Relaxed structures from a DFT study of an adlayer of atomic I on Hf/N-terminated HfN(100)

They can include metastable forms and reference structures, such as a clean host or a free molecule. Learned potentials proposed many of the starting structures, and made any amorphous part.

A slab (Hf40IN40), relaxed in rev-vdW-DF2 with the first 40 atoms held:
81
Lattice="10.1277 0 0 0 10.1277 0 0 0 22.5" pbc="T T F"
N 0.01 0 6
Hf 5.074 0 6
N 3.048 1.013 6
Hf 8.112 1.013 6
Hf 1.023 2.026 6
N 6.087 2.026 6
Hf 4.061 3.038 6
N 9.125 3.038 6
N 2.035 4.051 6
Hf 7.099 4.051 6
Hf 0.01 5.064 6
N 5.074 5.064 6
Hf 3.048 6.077 6
N 8.112 6.077 6
N 1.023 7.089 6
Hf 6.087 7.089 6
N 4.061 8.102 6
Hf 9.125 8.102 6
Hf 2.035 9.115 6
N 7.099 9.115 6
Hf 0.01 0 8.265
N 5.074 0 8.265
Hf 3.048 1.013 8.265
N 8.112 1.013 8.265
N 1.023 2.026 8.265
Hf 6.087 2.026 8.265
N 4.061 3.038 8.265
Hf 9.125 3.038 8.265
Hf 2.035 4.051 8.265
N 7.099 4.051 8.265
N 0.01 5.064 8.265
Hf 5.074 5.064 8.265
N 3.048 6.077 8.265
Hf 8.112 6.077 8.265
Hf 1.023 7.089 8.265
N 6.087 7.089 8.265
Hf 4.061 8.102 8.265
N 9.125 8.102 8.265
N 2.035 9.115 8.265
Hf 7.099 9.115 8.265
Hf 5.082 0.015 10.526
Hf 8.095 1.021 10.526
Hf 1.022 2.025 10.532
Hf 4.076 3.029 10.526
Hf 7.09 4.035 10.526
Hf 0.007 5.066 10.532
Hf 3.045 6.074 10.532
Hf 6.086 7.089 10.532
Hf 9.127 8.104 10.532
Hf 2.037 9.112 10.531
N 0.004 0.004 10.559
N 3.049 1.012 10.563
N 6.086 2.025 10.579
N 9.122 3.038 10.563
N 2.04 4.046 10.559
N 5.073 5.061 10.563
N 8.107 6.071 10.559
N 1.022 7.089 10.552
N 4.065 8.107 10.559
N 7.098 9.116 10.563
Hf 3.051 1.013 12.719
Hf 9.119 3.037 12.719
Hf 2.03 4.052 12.71
Hf 5.073 5.059 12.719
Hf 8.113 6.08 12.71
Hf 1.022 7.089 12.711
Hf 4.058 8.098 12.709
Hf 7.098 9.119 12.719
Hf 0.013 10.125 12.709
N 8.123 1.006 12.8
N 4.048 3.044 12.801
N 7.104 4.063 12.801
N 5.067 10.115 12.801
N 1.022 2.025 12.851
Hf 6.085 2.025 12.865
N 0.005 5.064 12.853
N 3.046 6.073 12.853
N 6.085 7.089 12.851
N 9.125 8.105 12.853
N 2.038 9.114 12.853
I 6.09 2.025 15.745

A slab (Hf40IN40), relaxed in rev-vdW-DF2 with the first 40 atoms held:
81
Lattice="10.1277 0 0 0 10.1277 0 0 0 22.5" pbc="T T F"
N 0.01 0 6
Hf 5.074 0 6
N 3.048 1.013 6
Hf 8.112 1.013 6
Hf 1.023 2.026 6
N 6.087 2.026 6
Hf 4.061 3.038 6
N 9.125 3.038 6
N 2.035 4.051 6
Hf 7.099 4.051 6
Hf 0.01 5.064 6
N 5.074 5.064 6
Hf 3.048 6.077 6
N 8.112 6.077 6
N 1.023 7.089 6
Hf 6.087 7.089 6
N 4.061 8.102 6
Hf 9.125 8.102 6
Hf 2.035 9.115 6
N 7.099 9.115 6
Hf 0.01 0 8.265
N 5.074 0 8.265
Hf 3.048 1.013 8.265
N 8.112 1.013 8.265
N 1.023 2.026 8.265
Hf 6.087 2.026 8.265
N 4.061 3.038 8.265
Hf 9.125 3.038 8.265
Hf 2.035 4.051 8.265
N 7.099 4.051 8.265
N 0.01 5.064 8.265
Hf 5.074 5.064 8.265
N 3.048 6.077 8.265
Hf 8.112 6.077 8.265
Hf 1.023 7.089 8.265
N 6.087 7.089 8.265
Hf 4.061 8.102 8.265
N 9.125 8.102 8.265
N 2.035 9.115 8.265
Hf 7.099 9.115 8.265
Hf 8.118 1.012 10.532
Hf 1.027 2.036 10.538
Hf 4.058 3.052 10.513
Hf 7.091 4.059 10.537
Hf 0.018 5.056 10.537
Hf 3.051 6.063 10.513
Hf 6.082 7.079 10.538
Hf 9.118 8.102 10.531
Hf 2.03 9.117 10.526
Hf 5.079 10.126 10.526
N 0.012 0.002 10.553
N 3.054 1.017 10.56
N 6.083 2.029 10.56
N 9.124 3.041 10.562
N 2.037 4.052 10.585
N 5.072 5.062 10.585
N 8.113 6.074 10.562
N 1.026 7.087 10.56
N 4.056 8.098 10.56
N 7.097 9.113 10.553
Hf 0.01 0.001 12.709
Hf 3.046 1.01 12.71
Hf 6.092 2.024 12.71
N 4.075 2.997 12.728
Hf 9.134 3.04 12.719
N 3.033 6.119 12.729
Hf 8.103 6.075 12.719
Hf 1.018 7.091 12.709
Hf 4.063 8.104 12.709
Hf 7.099 9.114 12.709
N 5.075 0.001 12.848
Hf 2.065 4.061 12.813
Hf 5.045 5.054 12.812
N 2.035 9.114 12.849
N 8.116 1.014 12.853
N 1.029 2.025 12.856
N 7.099 4.045 12.854
N 0.011 5.07 12.854
N 6.08 7.09 12.856
N 9.121 8.101 12.853
I 3.552 4.553 15.543

A slab (Hf40IN40), relaxed in rev-vdW-DF2 with the first 40 atoms held:
81
Lattice="10.1277 0 0 0 10.1277 0 0 0 22.5" pbc="T T F"
N 0.01 0 6
Hf 5.074 0 6
N 3.048 1.013 6
Hf 8.112 1.013 6
Hf 1.023 2.026 6
N 6.087 2.026 6
Hf 4.061 3.038 6
N 9.125 3.038 6
N 2.035 4.051 6
Hf 7.099 4.051 6
Hf 0.01 5.064 6
N 5.074 5.064 6
Hf 3.048 6.077 6
N 8.112 6.077 6
N 1.023 7.089 6
Hf 6.087 7.089 6
N 4.061 8.102 6
Hf 9.125 8.102 6
Hf 2.035 9.115 6
N 7.099 9.115 6
Hf 0.01 0 8.265
N 5.074 0 8.265
Hf 3.048 1.013 8.265
N 8.112 1.013 8.265
N 1.023 2.026 8.265
Hf 6.087 2.026 8.265
N 4.061 3.038 8.265
Hf 9.125 3.038 8.265
Hf 2.035 4.051 8.265
N 7.099 4.051 8.265
N 0.01 5.064 8.265
Hf 5.074 5.064 8.265
N 3.048 6.077 8.265
Hf 8.112 6.077 8.265
Hf 1.023 7.089 8.265
N 6.087 7.089 8.265
Hf 4.061 8.102 8.265
N 9.125 8.102 8.265
N 2.035 9.115 8.265
Hf 7.099 9.115 8.265
Hf 5.074 0 10.532
Hf 8.115 1.015 10.532
Hf 1.025 2.023 10.532
Hf 4.07 3.054 10.527
Hf 7.084 4.06 10.526
Hf 0.01 5.064 10.532
Hf 3.064 6.068 10.527
Hf 6.078 7.074 10.526
Hf 9.123 8.105 10.532
Hf 2.033 9.113 10.532
N 0.01 0 10.551
N 3.053 1.017 10.558
N 6.087 2.027 10.562
N 9.121 3.043 10.558
N 2.037 4.051 10.562
N 5.074 5.064 10.577
N 8.111 6.076 10.562
N 1.028 7.085 10.558
N 4.061 8.101 10.562
N 7.095 9.111 10.558
Hf 0.01 0 12.711
Hf 3.047 1.008 12.709
Hf 6.086 2.031 12.719
Hf 9.13 3.037 12.709
Hf 2.041 4.052 12.719
Hf 8.107 6.076 12.719
Hf 1.018 7.091 12.709
Hf 4.062 8.097 12.719
Hf 7.101 9.12 12.709
N 4.055 3.026 12.801
N 7.112 4.045 12.801
N 3.036 6.083 12.802
N 6.093 7.102 12.802
N 5.074 0 12.851
N 8.113 1.017 12.854
N 1.027 2.025 12.854
N 0.01 5.064 12.851
Hf 5.074 5.064 12.864
N 9.121 8.103 12.854
N 2.035 9.111 12.854
I 5.075 5.063 15.745

A slab (Hf40I2N40), relaxed in rev-vdW-DF2 with the first 40 atoms held:
82
Lattice="10.1277 0 0 0 10.1277 0 0 0 22.5" pbc="T T F"
N 0.01 0 6
Hf 5.074 0 6
N 3.048 1.013 6
Hf 8.112 1.013 6
Hf 1.023 2.026 6
N 6.087 2.026 6
Hf 4.061 3.038 6
N 9.125 3.038 6
N 2.035 4.051 6
Hf 7.099 4.051 6
Hf 0.01 5.064 6
N 5.074 5.064 6
Hf 3.048 6.077 6
N 8.112 6.077 6
N 1.023 7.089 6
Hf 6.087 7.089 6
N 4.061 8.102 6
Hf 9.125 8.102 6
Hf 2.035 9.115 6
N 7.099 9.115 6
Hf 0.01 0 8.265
N 5.074 0 8.265
Hf 3.048 1.013 8.265
N 8.112 1.013 8.265
N 1.023 2.026 8.265
Hf 6.087 2.026 8.265
N 4.061 3.038 8.265
Hf 9.125 3.038 8.265
Hf 2.035 4.051 8.265
N 7.099 4.051 8.265
N 0.01 5.064 8.265
Hf 5.074 5.064 8.265
N 3.048 6.077 8.265
Hf 8.112 6.077 8.265
Hf 1.023 7.089 8.265
N 6.087 7.089 8.265
Hf 4.061 8.102 8.265
N 9.125 8.102 8.265
N 2.035 9.115 8.265
Hf 7.099 9.115 8.265
Hf 5.074 0 10.533
Hf 8.13 1.006 10.524
Hf 1.016 2.008 10.524
Hf 4.068 3.056 10.524
Hf 7.082 4.057 10.524
Hf 0.01 5.064 10.533
Hf 3.066 6.07 10.524
Hf 6.08 7.072 10.524
Hf 9.132 8.12 10.524
Hf 2.018 9.121 10.524
N 0.01 0 10.579
N 3.05 1.017 10.571
N 6.091 2.024 10.571
N 9.121 3.04 10.571
N 2.034 4.046 10.571
N 5.074 5.064 10.579
N 8.114 6.081 10.571
N 1.027 7.088 10.571
N 4.057 8.104 10.571
N 7.098 9.11 10.571
Hf 3.043 1.006 12.72
Hf 6.081 2.03 12.721
Hf 9.131 3.033 12.72
Hf 2.041 4.057 12.72
Hf 8.107 6.07 12.72
Hf 1.017 7.094 12.721
Hf 4.067 8.097 12.72
Hf 7.104 9.121 12.72
N 8.101 1.022 12.798
N 1.033 2.037 12.798
N 4.051 3.027 12.798
N 7.111 4.041 12.797
N 3.037 6.086 12.798
N 6.096 7.101 12.798
N 9.115 8.091 12.798
N 2.047 9.105 12.797
Hf 0.01 0 12.878
N 5.074 0 12.853
N 0.01 5.064 12.853
Hf 5.074 5.064 12.878
I 5.078 5.063 15.73
I 0.014 10.127 15.73

A slab (Hf40I2N40), relaxed in rev-vdW-DF2 with the first 40 atoms held:
82
Lattice="10.1277 0 0 0 10.1277 0 0 0 22.5" pbc="T T F"
N 0.01 0 6
Hf 5.074 0 6
N 3.048 1.013 6
Hf 8.112 1.013 6
Hf 1.023 2.026 6
N 6.087 2.026 6
Hf 4.061 3.038 6
N 9.125 3.038 6
N 2.035 4.051 6
Hf 7.099 4.051 6
Hf 0.01 5.064 6
N 5.074 5.064 6
Hf 3.048 6.077 6
N 8.112 6.077 6
N 1.023 7.089 6
Hf 6.087 7.089 6
N 4.061 8.102 6
Hf 9.125 8.102 6
Hf 2.035 9.115 6
N 7.099 9.115 6
Hf 0.01 0 8.265
N 5.074 0 8.265
Hf 3.048 1.013 8.265
N 8.112 1.013 8.265
N 1.023 2.026 8.265
Hf 6.087 2.026 8.265
N 4.061 3.038 8.265
Hf 9.125 3.038 8.265
Hf 2.035 4.051 8.265
N 7.099 4.051 8.265
N 0.01 5.064 8.265
Hf 5.074 5.064 8.265
N 3.048 6.077 8.265
Hf 8.112 6.077 8.265
Hf 1.023 7.089 8.265
N 6.087 7.089 8.265
Hf 4.061 8.102 8.265
N 9.125 8.102 8.265
N 2.035 9.115 8.265
Hf 7.099 9.115 8.265
Hf 5.064 0.013 10.511
Hf 8.098 1.023 10.531
Hf 1.037 2.015 10.531
Hf 4.071 3.026 10.512
Hf 7.099 4.051 10.542
Hf 0 5.077 10.511
Hf 3.035 6.087 10.531
Hf 6.101 7.079 10.531
Hf 9.135 8.089 10.512
Hf 2.036 9.115 10.542
N 3.05 1.012 10.589
N 6.085 2.026 10.589
N 9.131 3.04 10.57
N 2.035 4.051 10.569
N 5.068 5.062 10.57
N 8.114 6.076 10.589
N 1.021 7.089 10.589
N 4.067 8.104 10.57
N 7.099 9.115 10.569
N 0.004 10.126 10.569
Hf 0.021 0.005 12.719
Hf 9.114 3.033 12.719
N 4.048 3.083 12.723
Hf 2.036 4.051 12.713
N 0.022 5.019 12.721
Hf 5.085 5.069 12.719
Hf 4.05 8.097 12.719
N 9.112 8.147 12.723
Hf 7.1 9.115 12.712
N 5.086 10.083 12.722
Hf 3.076 1.021 12.818
Hf 6.059 2.017 12.818
Hf 8.14 6.085 12.818
Hf 0.995 7.081 12.818
N 8.11 1.006 12.852
N 1.026 2.032 12.852
N 7.099 4.051 12.86
N 3.046 6.07 12.852
N 6.09 7.096 12.852
N 2.035 9.115 12.86
I 4.569 1.515 15.521
I 9.633 6.576 15.521

A slab (Hf40I2N40), relaxed in rev-vdW-DF2 with the first 40 atoms held:
82
Lattice="10.1277 0 0 0 10.1277 0 0 0 22.5" pbc="T T F"
N 0.01 0 6
Hf 5.074 0 6
N 3.048 1.013 6
Hf 8.112 1.013 6
Hf 1.023 2.026 6
N 6.087 2.026 6
Hf 4.061 3.038 6
N 9.125 3.038 6
N 2.035 4.051 6
Hf 7.099 4.051 6
Hf 0.01 5.064 6
N 5.074 5.064 6
Hf 3.048 6.077 6
N 8.112 6.077 6
N 1.023 7.089 6
Hf 6.087 7.089 6
N 4.061 8.102 6
Hf 9.125 8.102 6
Hf 2.035 9.115 6
N 7.099 9.115 6
Hf 0.01 0 8.265
N 5.074 0 8.265
Hf 3.048 1.013 8.265
N 8.112 1.013 8.265
N 1.023 2.026 8.265
Hf 6.087 2.026 8.265
N 4.061 3.038 8.265
Hf 9.125 3.038 8.265
Hf 2.035 4.051 8.265
N 7.099 4.051 8.265
N 0.01 5.064 8.265
Hf 5.074 5.064 8.265
N 3.048 6.077 8.265
Hf 8.112 6.077 8.265
Hf 1.023 7.089 8.265
N 6.087 7.089 8.265
Hf 4.061 8.102 8.265
N 9.125 8.102 8.265
N 2.035 9.115 8.265
Hf 7.099 9.115 8.265
Hf 5.076 0.015 10.523
Hf 8.091 1.023 10.52
Hf 1.027 2.022 10.526
Hf 4.083 3.03 10.523
Hf 7.096 4.047 10.531
Hf 0.003 5.079 10.51
Hf 3.037 6.083 10.534
Hf 6.095 7.081 10.537
Hf 9.13 8.091 10.511
Hf 2.033 9.101 10.536
N 0 -0.001 10.567
N 3.049 1.011 10.564
N 6.087 2.027 10.582
N 9.127 3.042 10.571
N 2.037 4.049 10.569
N 5.073 5.064 10.573
N 8.111 6.075 10.597
N 1.019 7.087 10.586
N 4.066 8.104 10.569
N 7.101 9.113 10.572
Hf 0.016 0.002 12.709
Hf 3.051 1.012 12.719
Hf 9.118 3.034 12.719
Hf 2.034 4.05 12.711
N 0.022 5.019 12.72
Hf 5.085 5.061 12.729
Hf 4.051 8.093 12.719
N 9.109 8.149 12.721
Hf 7.092 9.12 12.721
N 8.121 1.005 12.798
N 1.022 2.027 12.849
N 4.05 3.046 12.793
N 7.114 4.064 12.806
Hf 8.142 6.09 12.822
Hf 0.997 7.081 12.822
N 5.063 10.113 12.793
Hf 6.084 2.024 12.875
N 3.044 6.066 12.854
N 6.089 7.094 12.857
N 2.031 9.112 12.856
I 9.662 6.591 15.516
I 6.032 2.006 15.729

A slab (Hf40I2N40), relaxed in rev-vdW-DF2 with the first 40 atoms held:
82
Lattice="10.1277 0 0 0 10.1277 0 0 0 22.5" pbc="T T F"
N 0.01 0 6
Hf 5.074 0 6
N 3.048 1.013 6
Hf 8.112 1.013 6
Hf 1.023 2.026 6
N 6.087 2.026 6
Hf 4.061 3.038 6
N 9.125 3.038 6
N 2.035 4.051 6
Hf 7.099 4.051 6
Hf 0.01 5.064 6
N 5.074 5.064 6
Hf 3.048 6.077 6
N 8.112 6.077 6
N 1.023 7.089 6
Hf 6.087 7.089 6
N 4.061 8.102 6
Hf 9.125 8.102 6
Hf 2.035 9.115 6
N 7.099 9.115 6
Hf 0.01 0 8.265
N 5.074 0 8.265
Hf 3.048 1.013 8.265
N 8.112 1.013 8.265
N 1.023 2.026 8.265
Hf 6.087 2.026 8.265
N 4.061 3.038 8.265
Hf 9.125 3.038 8.265
Hf 2.035 4.051 8.265
N 7.099 4.051 8.265
N 0.01 5.064 8.265
Hf 5.074 5.064 8.265
N 3.048 6.077 8.265
Hf 8.112 6.077 8.265
Hf 1.023 7.089 8.265
N 6.087 7.089 8.265
Hf 4.061 8.102 8.265
N 9.125 8.102 8.265
N 2.035 9.115 8.265
Hf 7.099 9.115 8.265
Hf 5.081 0.014 10.521
Hf 8.094 1.023 10.525
Hf 1.026 2.026 10.53
Hf 4.082 3.027 10.522
Hf 7.099 4.051 10.525
Hf 10.117 5.075 10.522
Hf 3.045 6.076 10.53
Hf 6.104 7.079 10.525
Hf 9.118 8.088 10.521
Hf 2.035 9.115 10.533
N 0 0 10.566
N 3.051 1.014 10.561
N 6.09 2.028 10.587
N 9.124 3.04 10.572
N 2.035 4.051 10.567
N 5.074 5.062 10.572
N 8.109 6.074 10.587
N 1.02 7.089 10.561
N 4.071 8.102 10.566
N 7.099 9.115 10.574
Hf 0.019 0.005 12.709
Hf 3.054 1.013 12.721
Hf 9.121 3.042 12.728
Hf 2.035 4.051 12.709
Hf 5.078 5.061 12.728
Hf 1.016 7.089 12.721
Hf 4.052 8.097 12.709
Hf 7.099 9.115 12.73
N 8.124 1.006 12.804
N 4.05 3.046 12.791
N 7.099 4.051 12.778
N 0.021 5.056 12.791
N 6.074 7.096 12.804
N 9.132 8.121 12.784
N 5.067 10.108 12.784
N 1.024 2.03 12.852
Hf 6.084 2.02 12.885
N 3.047 6.072 12.852
Hf 8.115 6.082 12.885
N 2.035 9.115 12.857
I 5.953 1.929 15.723
I 8.25 6.171 15.723

A slab (Hf40I3N40), relaxed in rev-vdW-DF2 with the first 40 atoms held:
83
Lattice="10.1277 0 0 0 10.1277 0 0 0 22.5" pbc="T T F"
N 0.01 0 6
Hf 5.074 0 6
N 3.048 1.013 6
Hf 8.112 1.013 6
Hf 1.023 2.026 6
N 6.087 2.026 6
Hf 4.061 3.038 6
N 9.125 3.038 6
N 2.035 4.051 6
Hf 7.099 4.051 6
Hf 0.01 5.064 6
N 5.074 5.064 6
Hf 3.048 6.077 6
N 8.112 6.077 6
N 1.023 7.089 6
Hf 6.087 7.089 6
N 4.061 8.102 6
Hf 9.125 8.102 6
Hf 2.035 9.115 6
N 7.099 9.115 6
Hf 0.01 0 8.265
N 5.074 0 8.265
Hf 3.048 1.013 8.265
N 8.112 1.013 8.265
N 1.023 2.026 8.265
Hf 6.087 2.026 8.265
N 4.061 3.038 8.265
Hf 9.125 3.038 8.265
Hf 2.035 4.051 8.265
N 7.099 4.051 8.265
N 0.01 5.064 8.265
Hf 5.074 5.064 8.265
N 3.048 6.077 8.265
Hf 8.112 6.077 8.265
Hf 1.023 7.089 8.265
N 6.087 7.089 8.265
Hf 4.061 8.102 8.265
N 9.125 8.102 8.265
N 2.035 9.115 8.265
Hf 7.099 9.115 8.265
Hf 5.082 0.018 10.518
Hf 8.112 1.013 10.521
Hf 1.015 2.008 10.518
Hf 4.081 3.029 10.519
Hf 7.097 4.047 10.521
Hf 10.115 5.077 10.52
Hf 3.049 6.077 10.53
Hf 6.11 7.076 10.52
Hf 9.127 8.106 10.521
Hf 2.016 9.124 10.518
N 0.004 0.001 10.598
N 3.048 1.013 10.571
N 6.093 2.025 10.598
N 9.125 3.039 10.584
N 2.03 4.045 10.576
N 5.077 5.062 10.569
N 8.112 6.077 10.597
N 1.02 7.091 10.569
N 4.066 8.108 10.575
N 7.1 9.114 10.584
Hf 3.048 1.012 12.729
Hf 9.123 3.038 12.737
Hf 2.038 4.06 12.708
Hf 5.076 5.061 12.726
Hf 1.021 7.092 12.726
Hf 4.059 8.093 12.708
Hf 7.102 9.116 12.737
N 8.112 1.013 12.772
N 1.031 2.044 12.783
N 4.047 3.045 12.785
N 7.1 4.047 12.762
N 0.02 5.056 12.794
N 6.077 7.097 12.795
N 9.125 8.107 12.762
N 2.05 9.108 12.784
N 5.066 10.11 12.784
Hf 0.017 0.004 12.905
Hf 6.079 2.022 12.905
N 3.049 6.077 12.858
Hf 8.112 6.077 12.906
I 0.149 0.05 15.713
I 5.967 1.977 15.714
I 8.118 6.077 15.716

A slab (Hf40I3N40), relaxed in rev-vdW-DF2 with the first 40 atoms held:
83
Lattice="10.1277 0 0 0 10.1277 0 0 0 22.5" pbc="T T F"
N 0.01 0 6
Hf 5.074 0 6
N 3.048 1.013 6
Hf 8.112 1.013 6
Hf 1.023 2.026 6
N 6.087 2.026 6
Hf 4.061 3.038 6
N 9.125 3.038 6
N 2.035 4.051 6
Hf 7.099 4.051 6
Hf 0.01 5.064 6
N 5.074 5.064 6
Hf 3.048 6.077 6
N 8.112 6.077 6
N 1.023 7.089 6
Hf 6.087 7.089 6
N 4.061 8.102 6
Hf 9.125 8.102 6
Hf 2.035 9.115 6
N 7.099 9.115 6
Hf 0.01 0 8.265
N 5.074 0 8.265
Hf 3.048 1.013 8.265
N 8.112 1.013 8.265
N 1.023 2.026 8.265
Hf 6.087 2.026 8.265
N 4.061 3.038 8.265
Hf 9.125 3.038 8.265
Hf 2.035 4.051 8.265
N 7.099 4.051 8.265
N 0.01 5.064 8.265
Hf 5.074 5.064 8.265
N 3.048 6.077 8.265
Hf 8.112 6.077 8.265
Hf 1.023 7.089 8.265
N 6.087 7.089 8.265
Hf 4.061 8.102 8.265
N 9.125 8.102 8.265
N 2.035 9.115 8.265
Hf 7.099 9.115 8.265
Hf 5.062 0.008 10.503
Hf 8.109 1.028 10.511
Hf 1.026 2.011 10.512
Hf 4.073 3.03 10.503
Hf 7.112 4.047 10.546
Hf 10.119 5.064 10.517
Hf 3.034 6.095 10.529
Hf 6.101 7.071 10.529
Hf 9.144 8.102 10.516
Hf 2.023 9.119 10.545
N 0.003 0.006 10.606
N 3.049 1.016 10.596
N 6.086 2.023 10.596
N 9.132 3.032 10.606
N 2.033 4.051 10.576
N 5.069 5.06 10.568
N 8.119 6.08 10.601
N 1.016 7.087 10.601
N 4.066 8.106 10.568
N 7.102 9.115 10.576
N 8.054 0.995 12.718
N 1.081 2.043 12.719
N 4.048 3.085 12.708
Hf 2.038 4.057 12.711
N 0.026 5.008 12.726
Hf 5.086 5.07 12.716
Hf 4.05 8.096 12.716
N 9.11 8.158 12.725
Hf 7.097 9.109 12.711
N 5.087 10.081 12.709
Hf 0.011 0.031 12.842
Hf 3.076 1.02 12.826
Hf 6.059 2.018 12.826
Hf 9.123 3.007 12.842
Hf 8.142 6.073 12.836
Hf 0.993 7.093 12.837
N 7.103 4.044 12.871
N 3.045 6.073 12.854
N 6.09 7.093 12.854
N 2.032 9.122 12.871
I 4.563 1.52 15.498
I 9.624 1.518 15.497
I 9.631 6.587 15.506

A slab (Hf40I3N40), relaxed in rev-vdW-DF2 with the first 40 atoms held:
83
Lattice="10.1277 0 0 0 10.1277 0 0 0 22.5" pbc="T T F"
N 0.01 0 6
Hf 5.074 0 6
N 3.048 1.013 6
Hf 8.112 1.013 6
Hf 1.023 2.026 6
N 6.087 2.026 6
Hf 4.061 3.038 6
N 9.125 3.038 6
N 2.035 4.051 6
Hf 7.099 4.051 6
Hf 0.01 5.064 6
N 5.074 5.064 6
Hf 3.048 6.077 6
N 8.112 6.077 6
N 1.023 7.089 6
Hf 6.087 7.089 6
N 4.061 8.102 6
Hf 9.125 8.102 6
Hf 2.035 9.115 6
N 7.099 9.115 6
Hf 0.01 0 8.265
N 5.074 0 8.265
Hf 3.048 1.013 8.265
N 8.112 1.013 8.265
N 1.023 2.026 8.265
Hf 6.087 2.026 8.265
N 4.061 3.038 8.265
Hf 9.125 3.038 8.265
Hf 2.035 4.051 8.265
N 7.099 4.051 8.265
N 0.01 5.064 8.265
Hf 5.074 5.064 8.265
N 3.048 6.077 8.265
Hf 8.112 6.077 8.265
Hf 1.023 7.089 8.265
N 6.087 7.089 8.265
Hf 4.061 8.102 8.265
N 9.125 8.102 8.265
N 2.035 9.115 8.265
Hf 7.099 9.115 8.265
Hf 5.072 0.024 10.527
Hf 8.105 1.014 10.526
Hf 1.026 2.014 10.507
Hf 4.077 3.016 10.528
Hf 7.093 4.05 10.52
Hf 10.112 5.077 10.516
Hf 3.051 6.07 10.525
Hf 6.111 7.079 10.521
Hf 9.123 8.102 10.525
Hf 2.03 9.127 10.506
N 0.007 0.002 10.604
N 3.045 1.011 10.6
N 6.091 2.026 10.601
N 9.124 3.038 10.583
N 2.031 4.045 10.575
N 5.075 5.06 10.572
N 8.111 6.076 10.592
N 1.025 7.092 10.567
N 4.068 8.105 10.578
N 7.097 9.117 10.585
N 1.005 2.074 12.715
Hf 9.114 3.041 12.733
Hf 2.037 4.055 12.709
Hf 5.076 5.061 12.727
Hf 1.018 7.084 12.718
Hf 4.058 8.094 12.711
N 2.05 9.068 12.713
Hf 7.109 9.118 12.741
Hf 0.04 0.011 12.832
Hf 3.019 1.002 12.834
N 8.133 1.005 12.792
N 4.046 3.038 12.814
N 7.097 4.055 12.762
N 0.016 5.054 12.794
N 6.076 7.098 12.794
N 9.14 8.122 12.79
N 5.06 10.11 12.804
Hf 6.076 2.018 12.914
N 3.047 6.074 12.854
Hf 8.112 6.083 12.897
I 1.512 0.5 15.495
I 6.231 1.995 15.723
I 8.151 6.18 15.717

A slab (Hf40I3N40), relaxed in rev-vdW-DF2 with the first 40 atoms held:
83
Lattice="10.1277 0 0 0 10.1277 0 0 0 22.5" pbc="T T F"
N 0.01 0 6
Hf 5.074 0 6
N 3.048 1.013 6
Hf 8.112 1.013 6
Hf 1.023 2.026 6
N 6.087 2.026 6
Hf 4.061 3.038 6
N 9.125 3.038 6
N 2.035 4.051 6
Hf 7.099 4.051 6
Hf 0.01 5.064 6
N 5.074 5.064 6
Hf 3.048 6.077 6
N 8.112 6.077 6
N 1.023 7.089 6
Hf 6.087 7.089 6
N 4.061 8.102 6
Hf 9.125 8.102 6
Hf 2.035 9.115 6
N 7.099 9.115 6
Hf 0.01 0 8.265
N 5.074 0 8.265
Hf 3.048 1.013 8.265
N 8.112 1.013 8.265
N 1.023 2.026 8.265
Hf 6.087 2.026 8.265
N 4.061 3.038 8.265
Hf 9.125 3.038 8.265
Hf 2.035 4.051 8.265
N 7.099 4.051 8.265
N 0.01 5.064 8.265
Hf 5.074 5.064 8.265
N 3.048 6.077 8.265
Hf 8.112 6.077 8.265
Hf 1.023 7.089 8.265
N 6.087 7.089 8.265
Hf 4.061 8.102 8.265
N 9.125 8.102 8.265
N 2.035 9.115 8.265
Hf 7.099 9.115 8.265
Hf 5.069 0.012 10.517
Hf 8.108 1.002 10.511
Hf 1.035 2.014 10.497
Hf 4.076 3.022 10.539
Hf 7.088 4.055 10.538
Hf 0.001 5.086 10.501
Hf 3.045 6.074 10.528
Hf 6.111 7.092 10.54
Hf 9.12 8.111 10.529
Hf 2.024 9.107 10.513
N 0.011 0.003 10.605
N 3.045 1.004 10.597
N 6.094 2.019 10.6
N 9.126 3.038 10.574
N 2.032 4.048 10.565
N 5.074 5.066 10.568
N 8.117 6.08 10.6
N 1.019 7.09 10.601
N 4.064 8.103 10.579
N 7.094 9.12 10.61
N 8.168 1.032 12.721
N 1.007 2.075 12.697
Hf 9.123 3.045 12.709
Hf 2.045 4.049 12.705
N 0.029 5.016 12.697
Hf 5.084 5.055 12.726
Hf 4.057 8.09 12.719
N 2.041 9.06 12.726
N 5.016 10.108 12.723
Hf 0.042 0.015 12.83
Hf 3.026 1.006 12.833
Hf 6.085 2 12.836
Hf 8.131 6.092 12.838
Hf 0.995 7.073 12.829
N 9.115 8.163 12.75
Hf 7.098 9.148 12.843
N 4.06 3.028 12.863
N 7.111 4.048 12.857
N 3.046 6.069 12.854
N 6.09 7.098 12.864
I 6.596 0.525 15.504
I 1.586 0.59 15.495
I 9.615 6.468 15.503
